Relaxed structures from a DFT study of these cases:
- bulk polar (Pca21) Hf0.5Zr0.5O2; ordered alloy, stress-free
- bulk rock-salt TiN; stress-free
- a shorted capacitor of polar (Pca21) Hf0.5Zr0.5O2 (001) between Ti-ended TiN(111) electrodes; 8 cation planes thick, ordered alloy, rock-salt TiN strained to fit the film, abrupt single-domain model

They can include metastable forms, forms that only their symmetry keeps from distorting, and reference structures, such as a clean host or a free molecule. Many lattices were held, and may come from another functional. Learned potentials proposed many of the starting structures, and made any amorphous part.

A periodic stack of film and electrode (24 Hf, 30 N, 95 O, 40 Ti and 24 Zr atoms), relaxed in r2SCAN+rVV10 with its third lattice vector free:
213
Lattice="5.2453 0 0 0.0046 15.1053 0 0.8591 -7.6693 29.923" pbc="T T T"
Zr 2.618 12.501 0.04
O 0.846 1.439 0.708
O 3.517 5.897 0.724
O 3.47 0.784 0.811
O 0.888 6.491 0.761
O 3.521 10.91 0.811
O 0.882 11.462 0.764
O 4.111 3.437 1.033
O 1.477 3.865 1.056
O 4.136 8.491 1.117
O 1.485 13.892 1.091
O 1.493 8.875 1.208
O 4.159 13.543 1.175
Hf 0.21 2.453 2.39
Zr 2.836 4.84 2.414
Zr 2.844 -0.211 2.479
Hf 0.25 7.52 2.466
Zr 2.854 9.858 2.499
Hf 0.231 12.526 2.453
O 4.589 0.817 3.244
O 1.938 1.462 3.194
O 4.58 5.876 3.248
O 1.964 6.489 3.239
O 1.988 11.548 3.216
O 4.627 10.87 3.256
O 3.895 3.458 3.631
O 1.241 3.82 3.642
O 3.913 8.486 3.707
O 1.268 8.858 3.74
O 3.904 13.523 3.724
O 1.25 13.891 3.702
Zr 2.52 2.465 4.946
Hf 5.163 4.805 4.931
Hf 5.137 -0.22 4.986
Zr 2.564 7.454 5.014
Hf 5.157 9.838 5.002
Zr 2.527 12.526 5.004
O 3.391 0.783 5.716
O 0.759 1.456 5.722
O 3.396 10.818 5.716
O 0.796 6.435 5.753
O 0.777 11.506 5.76
O 1.452 -1.209 6.247
O 4.114 3.521 6.203
O 1.479 3.812 6.203
O 4.108 8.445 6.237
O 4.098 -1.591 6.261
O 1.476 8.826 6.257
Zr 2.841 -0.213 7.519
Hf 5.46 2.477 7.491
Zr 2.841 4.828 7.481
Hf 0.221 7.484 7.506
Zr 2.836 9.858 7.521
Hf 0.23 12.543 7.527
O 1.959 1.48 8.216
O 4.594 5.822 8.247
O 1.979 6.525 8.237
O 1.984 11.554 8.242
O 4.589 0.792 8.255
O 4.606 10.856 8.258
O 3.897 3.441 8.737
O 1.246 3.835 8.746
O 3.903 -1.585 8.797
O 1.26 -1.197 8.79
O 3.905 8.49 8.782
O 1.257 8.868 8.792
Zr 2.515 2.434 10.026
Hf 5.137 4.804 10.007
Zr 2.519 7.502 10.041
Hf 5.136 9.838 10.042
Zr 2.507 -2.555 10.066
Hf 5.107 -0.229 10.055
O 0.721 1.467 10.733
O 3.391 0.776 10.819
O 3.405 5.822 10.763
O 0.777 6.471 10.818
O 3.397 10.838 10.784
O 0.765 11.514 10.77
O 4.083 3.464 11.244
O 1.423 -1.207 11.322
O 1.443 3.831 11.279
O 4.114 8.476 11.333
O 1.469 8.859 11.335
O 4.067 -1.586 11.35
Hf 5.443 2.491 12.513
Zr 2.841 4.819 12.535
Hf 5.465 -2.587 12.559
Hf 5.513 7.515 12.582
Zr 2.882 9.851 12.591
Zr 2.807 -0.265 12.683
O 1.897 1.491 13.141
O 4.64 10.807 13.347
O 1.986 11.538 13.318
O 4.604 5.859 13.361
O 1.973 6.482 13.388
O 4.479 0.932 13.519
O 3.939 3.48 13.725
O 1.172 -1.205 13.821
O 1.316 3.796 13.812
O 3.971 -1.72 13.863
O 3.99 8.444 13.886
O 1.363 8.876 13.892
Zr 2.594 2.245 14.943
Hf 5.189 4.758 15.034
Zr 2.436 -2.456 15.098
Hf 5.138 9.795 15.125
Hf 4.836 -0.256 15.162
Zr 2.541 7.511 15.168
O 3.821 -3.947 16.017
O 0.995 1.146 15.957
O 1.175 -3.926 16.064
O 3.908 3.626 16.13
O 1.252 6.071 16.068
O 3.889 6.144 16.107
O 0.989 -1.455 16.312
O 1.3 3.542 16.332
O 1.227 8.643 16.423
O 3.896 8.653 16.406
O 3.76 1.162 16.451
O 3.72 -1.482 16.569
Zr 2.246 -0.059 17.223
Hf 5.114 -2.896 17.411
Hf 5.136 2.521 17.42
Zr 2.582 4.864 17.416
Hf 5.222 7.234 17.374
Zr 2.576 9.96 17.531
O 0.783 -4.488 18.657
O 3.432 -3.244 18.674
O 0.866 1.178 18.678
O 3.419 2.859 18.658
O 0.75 -1.66 18.844
O 3.342 -0.157 18.938
Ti 4.246 4.397 19.923
Ti 4.269 -4.696 19.996
Ti 1.711 2.886 19.971
Ti 1.601 5.955 19.961
Ti 4.199 7.421 20.041
Ti 1.554 8.986 20.034
Ti 1.651 -3.168 20.067
Ti 4.223 -1.665 20.105
Ti 1.581 -0.157 20.13
Ti 4.212 1.359 20.065
N 5.145 2.878 21.1
N 2.499 4.406 21.103
N 5.107 5.916 21.071
N 2.446 7.447 21.084
N 5.076 8.93 21.148
N 2.497 -4.67 21.172
N 5.125 -3.163 21.169
N 2.478 -1.654 21.214
N 5.086 -0.151 21.203
N 2.489 1.37 21.169
Ti 0.756 1.377 22.344
Ti 3.369 2.899 22.309
Ti 0.726 4.405 22.266
Ti 3.355 5.906 22.272
Ti 0.737 7.418 22.309
Ti 3.34 8.929 22.327
Ti 0.708 -4.659 22.362
Ti 3.369 -3.161 22.374
Ti 0.752 -1.653 22.395
Ti 3.379 -0.136 22.373
N 1.627 2.887 23.544
N 4.247 4.403 23.519
N 1.605 5.913 23.533
N 4.229 -4.669 23.596
N 1.615 -3.163 23.607
N 4.238 -1.652 23.612
N 1.611 -0.131 23.612
N 4.241 1.377 23.576
N 4.219 7.426 23.551
N 1.6 8.936 23.57
Ti 2.489 4.415 24.747
Ti 5.111 -6.177 24.806
Ti 2.491 -4.669 24.835
Ti 2.502 1.367 24.826
Ti 5.105 2.879 24.792
Ti 5.078 5.918 24.758
Ti 2.477 7.421 24.791
Ti 5.103 -3.163 24.864
Ti 2.491 -1.64 24.859
Ti 5.112 -0.135 24.861
N 3.389 2.9 25.947
N 0.773 4.402 25.924
N 3.347 5.904 25.945
N 3.333 -6.178 26.01
N 0.761 -4.661 26.027
N 3.359 -0.133 26.042
N 5.977 1.372 26.032
N 5.945 7.427 25.994
N 3.379 -3.175 26.078
N 5.974 -1.633 26.053
Ti 1.665 2.893 27.046
Ti 4.28 4.398 27.014
Ti 1.612 5.925 27.046
Ti 4.277 -4.723 27.132
Ti 1.634 -3.132 27.121
Ti 4.144 7.408 27.111
Ti 1.539 -6.163 27.154
Ti 4.243 -1.654 27.164
Ti 1.635 -0.13 27.193
Ti 4.189 1.401 27.174
O 5.184 2.987 28.242
O 2.559 4.429 28.209
O 5.086 -6.331 28.398
O 4.99 5.92 28.432
O 2.318 7.354 28.384
O 2.336 1.453 28.494
Zr 3.435 -5.254 29.846
Hf 5.966 7.317 29.819
Hf 6.049 -2.758 29.89
Zr 3.411 -0.186 29.861
Hf 6.068 2.17 29.907
